Relaxed structures: F-43m BP(110) on Fd-3m C(100)

4 cells of BP(110) on 9 of C(100), with [1-11] along [011]; the film is strained by +2.1% and −3.7% in the plane and +0.3% along its normal. The learned potential PET-MAD placed the film on the substrate, for up to three pairs of terminations. DFT then relaxed up to 6 Å on each side of the interface, with the rest of the substrate held and the rest of the film rigid, and the same atoms of each slab alone.

The strained slab of F-43m BP(110) alone (56 B and 56 P atoms), relaxed in r2SCAN+rVV10:
112
Lattice="-7.5494 0 0 -2.5165 -7.5494 0 0 0 34.56" pbc="T T F"
P -6.503 -6.909 6.692
P -3.986 -5.022 6.692
P -1.47 -3.134 6.693
P -6.502 -1.247 6.692
B -8.313 -7.078 7.186
B -5.797 -5.19 7.185
B -3.281 -3.303 7.185
B -0.764 -1.415 7.185
B -3.478 -5.954 8.439
P -9.119 -5.921 8.448
B -8.511 -4.066 8.439
P -6.602 -4.034 8.448
B -5.994 -2.179 8.439
P -4.086 -2.147 8.449
B -3.478 -0.292 8.439
P -1.57 -0.26 8.448
P -6.598 -6.89 10.048
P -4.082 -5.003 10.049
P -1.565 -3.115 10.049
P -6.598 -1.228 10.049
B -8.509 -6.898 10.069
B -5.992 -5.01 10.069
B -3.476 -3.123 10.069
B -0.959 -1.236 10.069
B -3.481 -5.951 11.661
P -9.119 -5.945 11.664
B -8.514 -4.063 11.661
P -6.603 -4.057 11.664
B -5.998 -2.176 11.661
P -4.086 -2.17 11.664
B -3.481 -0.288 11.66
P -1.57 -0.283 11.664
B -8.515 -6.896 13.265
P -6.601 -6.891 13.265
B -5.998 -5.008 13.265
P -4.084 -5.003 13.265
B -3.482 -3.121 13.265
P -1.568 -3.116 13.265
P -6.601 -1.229 13.265
B -0.966 -1.234 13.265
B -3.482 -5.952 14.87
P -9.117 -5.947 14.87
B -8.515 -4.065 14.87
P -6.601 -4.06 14.87
B -5.998 -2.177 14.87
P -4.084 -2.172 14.87
B -3.482 -0.29 14.87
P -1.568 -0.285 14.87
B -8.515 -6.896 16.475
P -6.601 -6.891 16.475
B -5.998 -5.008 16.475
P -4.084 -5.003 16.475
B -3.482 -3.121 16.475
P -1.568 -3.116 16.475
P -6.601 -1.229 16.475
B -0.966 -1.234 16.475
B -3.482 -5.952 18.08
P -9.117 -5.947 18.08
B -8.515 -4.065 18.08
P -6.601 -4.06 18.08
B -5.998 -2.177 18.08
P -4.084 -2.172 18.08
B -3.482 -0.29 18.08
P -1.568 -0.285 18.08
B -8.515 -6.896 19.685
P -6.601 -6.891 19.685
B -5.998 -5.008 19.685
P -4.084 -5.003 19.685
B -3.482 -3.121 19.685
P -1.568 -3.116 19.685
P -6.601 -1.229 19.685
B -0.966 -1.234 19.685
B -3.482 -5.952 21.29
P -9.117 -5.947 21.29
B -8.515 -4.065 21.29
P -6.601 -4.06 21.29
B -5.998 -2.177 21.29
P -4.084 -2.172 21.29
B -3.482 -0.29 21.29
P -1.568 -0.285 21.29
B -8.515 -6.896 22.895
P -6.601 -6.891 22.895
B -5.998 -5.008 22.895
P -4.084 -5.003 22.895
B -3.482 -3.121 22.895
P -1.568 -3.116 22.895
P -6.601 -1.229 22.895
B -0.966 -1.234 22.895
B -3.478 -5.953 24.488
P -9.111 -5.947 24.503
B -8.511 -4.066 24.488
P -6.595 -4.06 24.503
B -5.994 -2.178 24.488
P -4.079 -2.173 24.503
B -3.478 -0.291 24.488
P -1.562 -0.285 24.503
B -8.51 -6.892 26.127
P -6.603 -6.861 26.104
B -5.994 -5.005 26.127
P -4.086 -4.974 26.104
B -3.477 -3.118 26.127
P -1.57 -3.087 26.104
P -6.603 -1.199 26.104
B -0.961 -1.23 26.127
B -3.293 -6.127 27.374
B -8.326 -4.24 27.374
B -5.81 -2.353 27.374
B -3.293 -0.465 27.374
P -9.031 -5.955 27.86
P -6.515 -4.067 27.86
P -3.998 -2.18 27.86
P -1.482 -0.292 27.86
